Relaxed structures from a DFT study of interstitial O in amorphous InGaZnO4

They can include metastable forms and reference structures, such as a clean host or a free molecule. Learned potentials proposed many of the starting structures, and made any amorphous part.

A periodic cell (Ga24In24O97Zn24), relaxed in r2SCAN:
169
Lattice="12.9342 0 0 0 12.9342 0 0 0 12.9342" pbc="T T T"
O 1.112 1.419 0.033
O 0.451 11.3 0.116
O 12.068 3.266 0.218
O 2.013 4.406 0.222
O 11.597 8.586 0.245
In 7.761 8.743 0.279
In 10.183 11.813 0.333
O 5.331 11.258 0.366
In 10.222 4.106 0.627
O 8.237 5.253 0.816
Zn 3.844 3.795 0.878
O 0.976 6.948 0.899
O 8.836 2.559 0.965
O 10.904 6.075 0.953
Zn 7.111 3.635 1.118
O 2.662 9.572 1.122
Zn 7.049 11.457 1.268
O 10.987 0.352 1.494
Zn 2.207 1.351 1.601
Zn 12.184 1.907 1.583
O 4.594 7.512 1.554
Ga 1.575 11.001 1.563
In 4.645 9.798 1.692
O 2.767 12.418 1.761
O 9.083 8.117 1.9
Ga 10.806 8.86 1.884
Zn 12.491 6.308 2.032
In 2.5 7.633 1.994
O 6.692 9.544 1.988
Ga 8.805 6.31 2.201
O 7.947 12.783 2.172
O 10.468 10.628 2.281
O 5.656 3.98 2.365
O 3.094 2.831 2.545
In 9.407 1.351 2.702
O 10.8 3.006 2.701
O 0.478 0.972 2.779
Zn 11.969 12.275 2.928
In 5.238 5.949 2.974
O 0.44 10.91 3.003
O 5.25 0.549 3.061
O 11.877 7.956 3.14
Zn 4.947 2.462 3.33
O 3.084 5.936 3.252
O 7.206 6.582 3.282
Ga 3.742 12.468 3.312
O 0.099 5.044 3.362
In 1.935 4.173 3.642
Zn 7.363 8.629 3.559
O 4.184 10.692 3.597
O 9.689 5.753 3.732
Ga 6.924 0.004 3.777
O 2.302 8.613 3.791
O 7.808 1.587 4.152
O 10.426 12.901 4.161
In 11.353 4.188 4.299
In 0.351 9.304 4.345
In 9.66 10.894 4.388
O 7.495 11.246 4.434
Ga 0.997 1.037 4.514
O 2.801 0.406 4.676
O 8.957 8.821 4.742
In 10.611 7.486 4.846
Zn 7.925 5.561 4.907
O 1.005 2.808 4.971
Zn 2.4 6.786 5.049
Ga 3.338 9.73 5.012
O 5.298 6.019 5.196
O 6.148 8.847 5.171
O 11.429 9.704 5.188
O 5.068 2.808 5.311
O 12.867 0.067 5.642
O 2.722 4.811 5.732
O 6.007 12.908 5.723
O 11.236 5.681 5.798
O 0.754 7.665 5.771
Ga 6.261 10.841 5.793
O 11.02 2.797 5.881
O 8.053 3.938 5.927
O 1.727 10.233 5.907
Ga 4.553 4.509 5.971
In 7.113 2.03 6.064
O 3.419 8.109 6.114
In 10.841 0.62 6.197
In 4.18 0.914 6.247
Ga 5.189 7.636 6.197
O 4.464 10.647 6.254
Zn 7.892 8.509 6.398
O 10.041 11.461 6.504
O 7.949 6.599 6.559
Zn 1.115 11.947 6.676
Ga 9.6 3.485 6.843
In 1.435 3.38 6.909
O 8.952 1.687 7.115
In 12.62 6.474 7.121
O 10.825 7.914 7.099
Ga 11.079 9.822 7.054
Ga 1.623 8.802 7.311
O 7.277 10.146 7.271
O 2.868 12.578 7.467
O 3.277 2.454 7.553
O 5.341 4.612 7.659
Zn 9.6 6.552 7.791
O 12.818 9.814 7.84
O 5.835 1.629 7.897
O 0.378 4.732 7.949
Ga 3.729 10.999 7.927
Zn 8.713 11.299 7.917
O 0.659 1.751 8.02
O 5.608 7.681 8.003
O 0.126 11.212 8.249
O 9.755 4.655 8.301
In 6.87 6.025 8.434
O 1.027 7.429 8.409
O 10.967 0.553 8.527
Ga 4.807 3.058 8.475
O 2.759 9.614 8.609
Zn 2.236 0.995 8.742
O 10.258 10.253 8.789
O 5.211 11.306 8.921
Zn 6.077 0.077 9.008
Zn 9.127 1.245 9.023
O 8.347 7.513 8.966
In 6.184 9.365 9.139
O 7.997 12.605 9.116
Ga 12.313 1.645 9.315
In 11.524 11.724 9.689
Zn 0.357 4.511 9.83
O 11.75 3.243 9.971
Ga 10.054 4.008 10.057
Zn 0.123 7.589 10.059
In 9.527 8.743 10.142
O 4.533 3.235 10.235
O 8.921 2.605 10.303
O 7.039 5.185 10.289
O 7.772 9.904 10.327
O 12.855 0.228 10.422
O 2.961 0.736 10.438
O 11.206 7.544 10.467
O 1.502 3.162 10.735
In 2.804 9.167 10.775
O 4.898 9.462 10.875
O 0.764 9.143 11.021
Ga 3.146 2.424 11.124
O 0.435 5.926 11.112
In 7.9 11.79 11.095
O 5.918 12.697 11.118
Zn 5.892 4.11 11.345
O 9.977 5.1 11.542
O 11.075 10.788 11.528
O 2.924 11.184 11.484
Ga 4.751 11.237 11.523
Zn 7.988 6.069 11.728
In 1.497 12.7 11.713
O 9.285 0.158 11.825
O 3.148 7.238 11.886
O 9.116 7.712 11.995
Zn 8.518 1.91 12.068
Ga 10.817 6.894 12.18
Ga 12.545 9.839 12.23
Zn 5.443 1.191 12.318
O 6.495 7.409 12.294
O 6.677 2.625 12.384
Ga 0.775 3.184 12.442
Ga 1.718 6.077 12.377
Ga 4.822 6.86 12.656
O 3.833 2.061 12.812
O 4.91 5.042 12.78
O 8.372 10.724 12.923

A periodic cell (Ga24In24O97Zn24), relaxed in HSE06:
169
Lattice="12.9342 0 0 0 12.9342 0 0 0 12.9342" pbc="T T T"
O 1.13 1.422 0.026
O 0.477 11.296 0.119
O 12.059 3.252 0.219
O 1.997 4.415 0.214
O 11.592 8.61 0.255
In 7.768 8.725 0.302
In 10.162 11.81 0.328
O 5.329 11.243 0.395
In 10.222 4.119 0.603
O 8.253 5.258 0.826
Zn 3.817 3.791 0.864
O 10.934 6.065 0.925
O 1.002 6.946 0.907
O 8.852 2.572 0.957
Zn 7.117 3.644 1.111
O 2.679 9.573 1.154
Zn 7.066 11.434 1.276
O 10.963 0.337 1.496
Zn 2.176 1.346 1.623
Zn 12.146 1.91 1.601
O 4.59 7.506 1.573
Ga 1.583 10.997 1.572
In 4.654 9.79 1.713
O 2.755 12.422 1.789
O 9.09 8.093 1.896
Ga 10.803 8.861 1.893
Zn 12.504 6.303 2.026
In 2.507 7.637 2.006
O 6.695 9.529 1.996
Ga 8.782 6.3 2.226
O 7.923 12.798 2.171
O 10.44 10.62 2.287
O 5.66 3.987 2.37
O 3.076 2.842 2.547
In 9.393 1.348 2.696
O 10.778 2.996 2.719
O 0.459 0.98 2.79
Zn 11.956 12.266 2.924
In 5.227 5.939 2.982
O 0.427 10.893 2.994
O 5.243 0.552 3.088
O 11.873 7.952 3.141
Zn 4.933 2.471 3.329
O 0.09 5.011 3.346
O 3.079 5.935 3.256
O 7.189 6.57 3.293
Ga 3.743 12.465 3.323
Zn 7.36 8.614 3.569
O 4.176 10.688 3.596
In 1.932 4.178 3.651
O 9.678 5.755 3.746
Ga 6.922 0.01 3.782
O 2.294 8.613 3.794
O 7.814 1.579 4.161
O 10.415 12.886 4.167
In 11.344 4.187 4.295
In 0.35 9.301 4.345
In 9.657 10.889 4.398
O 7.494 11.259 4.446
Ga 0.995 1.045 4.517
O 2.799 0.412 4.677
O 8.966 8.817 4.737
In 10.621 7.49 4.842
Zn 7.933 5.55 4.925
O 1.032 2.808 4.98
Ga 3.334 9.726 5.01
Zn 2.412 6.789 5.058
O 5.279 6.026 5.197
O 6.157 8.845 5.181
O 11.432 9.694 5.182
O 5.07 2.816 5.314
O 12.864 0.086 5.647
O 2.725 4.808 5.728
O 6 12.918 5.737
O 11.266 5.695 5.773
O 0.764 7.673 5.771
Ga 6.265 10.844 5.799
O 11.011 2.792 5.864
O 8.054 3.919 5.938
O 1.728 10.233 5.903
Ga 4.552 4.512 5.974
In 7.116 2.022 6.064
O 3.429 8.115 6.111
In 10.837 0.613 6.185
In 4.181 0.926 6.232
Ga 5.191 7.639 6.2
O 4.467 10.643 6.238
Zn 7.89 8.505 6.385
O 10.047 11.444 6.508
O 7.929 6.592 6.573
Zn 1.112 11.951 6.667
Ga 9.6 3.459 6.842
In 1.448 3.378 6.909
Ga 11.076 9.81 7.048
O 8.961 1.665 7.103
In 12.635 6.474 7.103
O 10.817 7.907 7.085
Ga 1.609 8.814 7.312
O 7.283 10.145 7.264
O 2.872 12.585 7.446
O 3.29 2.454 7.538
O 5.329 4.627 7.662
Zn 9.601 6.521 7.771
O 12.816 9.841 7.815
O 5.853 1.646 7.897
O 0.421 4.753 7.932
Ga 3.722 11.004 7.901
Zn 8.722 11.279 7.934
O 0.673 1.771 8.031
O 5.624 7.708 8.003
O 0.119 11.2 8.235
O 9.786 4.627 8.287
In 6.852 6.046 8.448
O 0.993 7.453 8.4
O 10.981 0.545 8.528
Ga 4.814 3.063 8.466
O 2.755 9.627 8.601
Zn 2.25 0.993 8.729
O 10.276 10.242 8.801
O 5.215 11.318 8.867
Zn 6.089 0.077 8.996
Zn 9.136 1.232 9.016
O 8.383 7.449 8.984
In 6.16 9.405 9.126
O 8.003 12.598 9.125
Ga 12.324 1.639 9.315
In 11.535 11.719 9.683
Zn 0.388 4.504 9.814
O 11.77 3.243 9.96
Ga 10.075 4 10.051
Zn 0.129 7.598 10.075
In 9.518 8.722 10.123
O 4.522 3.218 10.22
O 8.955 2.593 10.299
O 6.997 5.204 10.291
O 7.782 9.907 10.272
O 12.866 0.215 10.409
O 2.942 0.733 10.437
O 11.213 7.574 10.498
O 1.502 3.159 10.748
In 2.804 9.19 10.771
O 4.889 9.498 10.855
O 0.775 9.154 11.034
Ga 3.137 2.414 11.12
O 0.481 5.932 11.084
In 7.884 11.768 11.091
O 5.912 12.675 11.128
Zn 5.856 4.114 11.342
O 9.969 5.099 11.527
O 11.102 10.834 11.542
O 2.92 11.192 11.501
Ga 4.74 11.241 11.568
Zn 7.985 6.082 11.704
In 1.49 12.704 11.715
O 9.231 0.137 11.852
O 3.158 7.258 11.889
O 9.106 7.722 11.988
Zn 8.521 1.916 12.064
Ga 10.804 6.916 12.19
Ga 12.548 9.852 12.236
Zn 5.459 1.207 12.3
O 6.487 7.423 12.317
O 6.683 2.642 12.376
Ga 0.769 3.182 12.449
Ga 1.729 6.088 12.373
Ga 4.819 6.865 12.67
O 3.846 2.068 12.793
O 4.893 5.052 12.786
O 8.363 10.698 12.91

A periodic cell (Ga24In24O97Zn24, charge -1, net moment 1 μB), relaxed in r2SCAN:
169
Lattice="12.9342 0 0 0 12.9342 0 0 0 12.9342" pbc="T T T"
O 1.139 1.386 0.056
O 0.436 11.271 0.117
O 12.056 3.232 0.193
O 11.564 8.583 0.21
In 7.749 8.741 0.247
In 10.249 11.825 0.25
O 1.995 4.395 0.262
O 5.384 11.248 0.411
In 10.215 4.078 0.609
O 8.234 5.235 0.801
Zn 3.831 3.77 0.885
O 10.886 6.056 0.942
O 0.963 6.943 0.916
O 8.817 2.541 0.953
Zn 7.101 3.619 1.097
O 2.695 9.542 1.095
Zn 7.115 11.427 1.269
O 10.999 0.345 1.47
Ga 1.589 10.966 1.544
Zn 2.212 1.297 1.626
Zn 12.177 1.91 1.602
O 4.619 7.508 1.586
In 4.66 9.808 1.747
Ga 10.774 8.88 1.844
O 2.778 12.373 1.806
O 9.072 8.107 1.855
Zn 12.473 6.293 2.046
In 2.516 7.61 2.001
O 6.714 9.527 1.983
Ga 8.84 6.297 2.171
O 10.461 10.646 2.233
O 7.936 12.785 2.183
O 5.653 3.933 2.351
O 3.079 2.8 2.555
In 9.4 1.325 2.685
O 10.768 2.991 2.696
O 0.469 0.97 2.797
Zn 11.98 12.243 2.893
In 5.248 5.907 2.957
O 0.453 10.88 2.988
O 5.235 0.51 3.08
O 11.826 7.956 3.075
O 3.089 5.893 3.213
O 7.227 6.559 3.226
Zn 4.929 2.423 3.326
O 0.041 4.939 3.305
Ga 3.737 12.416 3.365
Zn 7.398 8.599 3.537
In 1.916 4.154 3.649
O 9.729 5.761 3.707
O 2.304 8.659 3.747
O 4.207 10.652 3.675
Ga 6.909 12.909 3.783
O 10.445 12.9 4.128
O 7.822 1.525 4.19
In 11.289 4.197 4.306
In 0.349 9.219 4.292
In 9.655 10.901 4.346
O 7.481 11.229 4.432
Ga 0.99 1.048 4.53
O 2.779 0.39 4.686
O 9.001 8.824 4.7
In 10.654 7.487 4.824
Zn 7.858 5.548 4.87
O 1.01 2.807 5.016
Zn 2.368 6.717 5.058
Ga 3.341 9.595 5.074
O 11.475 9.796 5.124
O 5.441 5.903 5.152
O 6.22 8.818 5.156
O 5.095 2.748 5.296
O 0.535 7.305 5.304
O 12.849 0.111 5.675
O 2.784 4.761 5.696
Ga 6.238 10.801 5.787
O 5.945 12.839 5.751
O 10.996 2.805 5.882
O 8.041 3.913 5.851
O 11.05 5.63 5.935
O 3.553 7.937 5.947
Ga 4.604 4.453 5.954
O 1.689 10.069 5.985
In 7.098 2.009 6.074
Ga 5.303 7.545 6.149
In 10.797 0.63 6.167
In 4.141 0.894 6.272
O 4.457 10.516 6.316
Zn 7.956 8.53 6.383
O 7.958 6.61 6.493
O 9.978 11.483 6.456
Zn 0.994 11.846 6.608
Ga 9.562 3.51 6.821
In 1.495 3.361 6.953
In 12.66 6.485 6.99
O 10.88 8.018 7.003
Ga 11.117 9.939 6.989
O 8.946 1.698 7.125
O 7.275 10.132 7.269
O 2.78 12.503 7.397
O 3.317 2.446 7.511
O 5.405 4.578 7.637
Zn 9.681 6.562 7.631
Ga 1.254 9.348 7.718
O 12.736 10.585 7.737
O 5.86 1.622 7.914
O 0.629 4.904 7.936
Ga 3.734 11.01 7.946
Zn 8.715 11.274 7.919
O 5.665 7.637 7.982
O 0.66 1.823 8.128
O 9.534 4.68 8.287
O 0.705 7.75 8.293
O 11.023 0.494 8.441
In 6.978 5.989 8.403
Ga 4.808 3.046 8.465
Zn 1.995 0.655 8.824
O 2.692 9.759 8.786
O 10.276 10.262 8.767
O 8.447 7.495 8.871
O 5.227 11.314 8.908
Zn 6.096 0.076 9.015
Zn 9.175 1.195 9.011
In 6.169 9.352 9.112
O 8.011 12.589 9.114
Ga 12.209 1.719 9.309
In 11.715 11.663 9.573
O 0.847 12.044 9.688
O 11.685 3.401 9.752
Zn 0.393 4.495 9.787
Ga 9.969 4.06 10.016
Zn 0.128 7.536 10.094
In 9.55 8.732 10.09
O 4.495 3.292 10.21
O 8.976 2.56 10.29
O 7.054 5.18 10.285
O 7.768 9.864 10.305
O 2.983 0.729 10.435
O 11.21 7.516 10.478
O 12.448 0.551 10.746
O 1.474 3.16 10.759
O 4.913 9.496 10.886
O 0.782 9.087 11.049
In 2.821 9.228 10.978
Ga 3.131 2.413 11.076
O 0.53 5.915 11.064
In 7.92 11.751 11.078
O 5.945 12.695 11.128
Zn 5.861 4.135 11.326
O 11.115 10.794 11.448
O 9.949 5.091 11.54
Ga 4.784 11.261 11.585
Zn 7.978 6.05 11.743
O 2.97 11.215 11.681
In 1.436 12.685 11.665
O 9.24 0.155 11.839
Zn 8.503 1.908 12.048
O 3.152 7.243 11.955
O 9.092 7.709 11.953
Ga 10.778 6.901 12.185
Ga 12.532 9.829 12.202
Zn 5.437 1.212 12.283
O 6.675 2.646 12.341
O 6.484 7.398 12.282
Ga 1.723 6.06 12.409
Ga 0.79 3.143 12.472
Ga 4.829 6.852 12.696
O 3.838 2.083 12.776
O 4.905 5.036 12.802
O 8.42 10.7 12.902

A periodic cell (Ga24In24O97Zn24, charge -1, net moment 1 μB), relaxed in HSE06:
169
Lattice="12.9342 0 0 0 12.9342 0 0 0 12.9342" pbc="T T T"
O 1.157 1.389 0.046
O 0.463 11.265 0.122
O 12.057 3.23 0.208
O 1.984 4.403 0.246
O 11.565 8.603 0.224
In 7.758 8.724 0.271
In 10.226 11.82 0.251
O 5.381 11.23 0.434
In 10.217 4.091 0.582
O 8.25 5.24 0.808
O 8.837 2.555 0.943
Zn 3.809 3.769 0.867
O 10.914 6.047 0.918
O 0.99 6.935 0.927
Zn 7.108 3.629 1.085
O 2.712 9.543 1.129
Zn 7.127 11.408 1.275
O 10.976 0.33 1.474
Zn 2.179 1.294 1.647
Zn 12.139 1.912 1.622
O 4.618 7.498 1.602
Ga 1.597 10.959 1.556
In 4.67 9.799 1.765
O 2.764 12.377 1.83
O 9.081 8.084 1.851
Ga 10.773 8.879 1.857
Zn 12.485 6.286 2.045
In 2.525 7.612 2.012
O 6.717 9.514 1.99
Ga 8.82 6.288 2.193
O 10.434 10.638 2.241
O 7.912 12.801 2.176
O 5.655 3.94 2.349
O 3.062 2.812 2.554
In 9.386 1.322 2.681
O 10.745 2.981 2.716
O 0.45 0.976 2.808
Zn 11.967 12.233 2.893
In 5.24 5.896 2.965
O 0.438 10.861 2.98
O 5.228 0.513 3.101
O 11.819 7.95 3.083
O 3.087 5.889 3.215
O 7.214 6.548 3.236
Zn 4.915 2.433 3.322
O 0.034 4.92 3.311
Ga 3.738 12.414 3.372
Zn 7.391 8.585 3.547
In 1.912 4.159 3.658
O 9.72 5.762 3.718
O 4.198 10.648 3.67
O 2.296 8.655 3.751
Ga 6.906 12.916 3.783
O 10.428 12.887 4.135
O 7.822 1.522 4.194
In 11.273 4.2 4.301
In 0.346 9.211 4.292
In 9.652 10.898 4.363
O 7.48 11.246 4.444
Ga 0.988 1.054 4.534
O 2.776 0.391 4.686
O 9.007 8.825 4.694
In 10.655 7.494 4.826
Zn 7.859 5.542 4.889
O 1.039 2.804 5.025
Zn 2.379 6.72 5.061
Ga 3.335 9.593 5.071
O 11.48 9.791 5.124
O 5.426 5.91 5.153
O 6.225 8.82 5.164
O 5.099 2.758 5.295
O 0.544 7.308 5.304
O 12.844 0.122 5.673
O 2.787 4.761 5.693
Ga 6.239 10.811 5.794
O 5.931 12.849 5.763
O 10.986 2.8 5.863
O 8.04 3.897 5.862
O 11.065 5.648 5.918
O 3.561 7.943 5.944
Ga 4.601 4.456 5.957
O 1.688 10.065 5.983
In 7.096 2.004 6.069
In 10.795 0.624 6.158
Ga 5.305 7.55 6.151
In 4.135 0.904 6.257
O 4.456 10.516 6.3
Zn 7.955 8.531 6.372
O 7.934 6.608 6.509
O 9.988 11.47 6.465
Zn 0.983 11.841 6.593
Ga 9.56 3.48 6.819
In 1.511 3.36 6.954
In 12.671 6.483 6.974
O 10.862 8.019 6.991
Ga 11.126 9.932 6.991
O 8.95 1.673 7.106
O 7.28 10.136 7.262
O 2.775 12.507 7.385
O 3.336 2.453 7.487
O 5.392 4.597 7.64
Zn 9.679 6.524 7.609
Ga 1.251 9.349 7.713
O 12.74 10.585 7.731
O 5.885 1.642 7.914
O 0.638 4.904 7.913
Ga 3.723 11.014 7.92
Zn 8.726 11.254 7.938
O 5.675 7.67 7.983
O 0.678 1.835 8.133
O 9.586 4.643 8.274
O 0.672 7.762 8.28
O 11.036 0.498 8.44
In 6.951 6.019 8.419
Ga 4.819 3.051 8.452
Zn 1.989 0.636 8.826
O 2.694 9.761 8.771
O 10.297 10.254 8.784
O 8.482 7.433 8.887
O 5.223 11.327 8.86
Zn 6.109 0.075 8.999
Zn 9.178 1.188 8.999
In 6.146 9.393 9.1
O 8.018 12.583 9.123
Ga 12.225 1.721 9.304
In 11.708 11.67 9.58
O 0.827 12.043 9.705
O 11.714 3.398 9.767
Zn 0.424 4.496 9.773
Ga 9.999 4.05 10.012
Zn 0.128 7.553 10.097
In 9.543 8.71 10.071
O 4.489 3.269 10.194
O 7.782 9.873 10.243
O 9.014 2.549 10.287
O 7.018 5.202 10.283
O 2.964 0.722 10.441
O 11.216 7.547 10.51
O 12.46 0.551 10.736
O 1.476 3.159 10.767
O 4.907 9.524 10.865
O 0.582 5.932 11.03
In 2.824 9.241 10.963
Ga 3.123 2.405 11.069
O 0.794 9.093 11.063
In 7.905 11.733 11.072
O 5.94 12.673 11.136
Zn 5.831 4.138 11.318
O 9.942 5.092 11.527
O 11.138 10.831 11.471
Ga 4.776 11.259 11.62
Zn 7.98 6.061 11.721
O 2.968 11.211 11.688
In 1.435 12.681 11.672
O 9.194 0.131 11.864
O 9.085 7.722 11.948
Zn 8.512 1.91 12.042
O 3.165 7.264 11.958
Ga 10.77 6.928 12.2
Ga 12.539 9.839 12.209
Zn 5.455 1.227 12.263
O 6.686 2.659 12.328
O 6.482 7.412 12.305
Ga 1.735 6.073 12.402
Ga 0.786 3.139 12.474
Ga 4.83 6.857 12.707
O 3.853 2.094 12.752
O 4.893 5.046 12.798
O 8.406 10.678 12.889

A periodic cell (Ga24In24O97Zn24, charge -1, net moment 1 μB), relaxed in HSE06:
169
Lattice="12.9342 0 0 0 12.9342 0 0 0 12.9342" pbc="T T T"
O 0.454 11.313 0.043
In 7.652 8.679 0.141
O 12.034 3.278 0.216
In 10.179 11.813 0.199
O 1.925 4.372 0.329
O 11.544 8.677 0.251
In 10.193 4.173 0.516
O 5.359 12.015 0.653
Zn 3.77 3.733 0.834
O 8.928 2.536 0.904
O 10.964 6.109 0.866
O 8.319 5.175 0.964
O 1.037 6.99 1.027
Zn 7.162 3.612 1.134
O 2.681 9.573 1.099
Zn 7.215 11.457 1.273
O 10.966 0.324 1.408
In 4.698 9.984 1.459
Ga 1.532 11.002 1.504
Zn 2.098 1.366 1.584
Zn 12.094 1.946 1.617
O 4.733 7.439 1.585
O 2.681 12.434 1.728
O 9.002 8.107 1.807
Ga 10.706 8.909 1.868
O 6.678 9.6 1.855
In 2.664 7.618 2.021
Zn 12.465 6.38 2.072
O 10.331 10.665 2.227
O 7.921 12.902 2.161
Ga 8.811 6.319 2.25
O 5.745 3.986 2.434
O 3.039 2.845 2.529
In 9.416 1.362 2.686
O 0.416 0.963 2.787
O 10.773 2.984 2.787
O 0.332 10.773 2.848
Zn 11.939 12.248 2.837
O 5.253 0.678 3.019
In 5.285 5.915 3.001
O 11.772 8.013 3.103
O 3.113 5.887 3.23
Ga 3.76 12.582 3.192
Zn 4.884 2.547 3.331
O 0.016 5.009 3.335
O 7.238 6.596 3.334
Zn 7.358 8.647 3.441
O 4.243 10.819 3.456
In 1.874 4.203 3.599
Ga 6.89 0.059 3.752
O 9.746 5.808 3.769
O 2.553 8.547 3.874
O 10.436 12.893 4.108
O 7.826 1.569 4.227
In 11.294 4.25 4.342
In 0.369 9.277 4.325
O 7.445 11.266 4.345
In 9.633 10.92 4.358
Ga 0.968 1.046 4.522
O 2.804 0.498 4.557
O 8.967 8.854 4.661
Ga 3.264 9.982 4.823
Zn 8.011 5.574 4.922
In 10.682 7.565 4.896
O 1.006 2.828 4.956
Zn 2.373 6.804 5.058
O 6.09 8.826 5.054
O 5.287 6.001 5.177
O 11.443 9.743 5.194
O 5.046 2.829 5.309
O 0.548 7.409 5.318
O 1.661 10.462 5.506
O 12.844 0.15 5.699
O 2.695 4.823 5.701
Ga 6.188 10.852 5.676
O 5.865 12.847 5.652
O 10.954 2.808 5.862
O 7.981 3.975 6.016
Ga 4.502 4.519 5.964
O 11.137 5.75 5.952
In 10.807 0.627 6.142
In 7.064 2.046 6.079
Ga 5.176 7.62 6.117
In 4.104 1.001 6.16
O 4.409 10.474 6.218
Zn 7.835 8.528 6.254
O 9.95 11.517 6.434
O 8.125 6.657 6.543
O 3.381 7.799 6.496
Zn 0.881 11.746 6.691
Ga 9.549 3.43 6.861
In 1.387 3.466 6.875
O 8.889 1.66 7.112
In 12.738 6.658 7.062
Ga 11.151 9.981 7.055
O 10.987 8.041 7.194
O 7.186 10.149 7.151
O 2.769 12.674 7.313
O 3.241 2.524 7.506
O 5.314 4.607 7.625
Zn 9.803 6.455 7.679
O 5.878 7.636 7.829
Ga 3.677 11.176 7.79
Zn 8.61 11.308 7.807
O 5.768 1.602 7.853
O 0.451 4.9 7.937
O 12.556 10.867 7.873
O 0.614 1.905 8.026
Ga 2.658 8.283 8.114
O 9.751 4.546 8.306
In 6.997 5.886 8.286
O 10.932 0.565 8.489
Ga 4.78 3.061 8.453
O 1.076 7.541 8.456
O 2.412 10.08 8.495
Zn 2.176 1.053 8.652
O 10.082 10.261 8.752
O 5.121 11.289 8.861
Zn 9.079 1.186 9.028
In 5.991 9.381 8.95
Zn 5.989 0.099 9.08
O 7.913 12.566 9.06
O 8.594 7.048 9.17
Ga 12.266 1.64 9.279
O 3.866 8.686 9.529
In 11.547 11.666 9.517
Zn 0.428 4.49 9.807
O 11.789 3.24 10.002
In 9.51 8.693 10.001
Ga 10.066 3.957 10.056
O 6.952 5.009 10.132
O 4.545 3.164 10.213
Zn 0.25 7.6 10.175
O 7.571 9.733 10.198
O 12.892 0.155 10.25
O 2.896 0.714 10.34
O 8.961 2.54 10.334
O 11.315 7.71 10.534
O 1.579 3.185 10.78
In 7.822 11.651 10.976
Ga 3.2 2.331 11.123
O 0.544 5.907 11.121
O 5.94 12.688 11.09
Zn 8.079 6.189 11.169
O 0.937 9.079 11.22
Zn 5.95 3.938 11.35
O 11.143 10.838 11.425
O 9.925 5.14 11.46
In 2.975 9.174 11.533
O 2.962 11.297 11.598
In 1.444 12.727 11.649
O 9.181 0.051 11.729
O 9.115 7.79 11.893
Ga 4.742 11.513 11.851
Zn 8.478 1.814 12.079
O 6.537 7.238 12.149
Ga 10.807 7.035 12.194
O 3.205 7.129 12.161
O 4.973 9.69 12.226
Ga 12.536 9.846 12.179
Ga 0.741 3.172 12.425
O 6.636 2.475 12.507
Ga 1.685 6.043 12.51
Ga 4.935 6.693 12.743
O 3.795 1.972 12.83
O 4.963 4.884 12.799
O 8.333 10.659 12.808
Zn 5.491 0.999 12.929
O 1.046 1.403 12.919
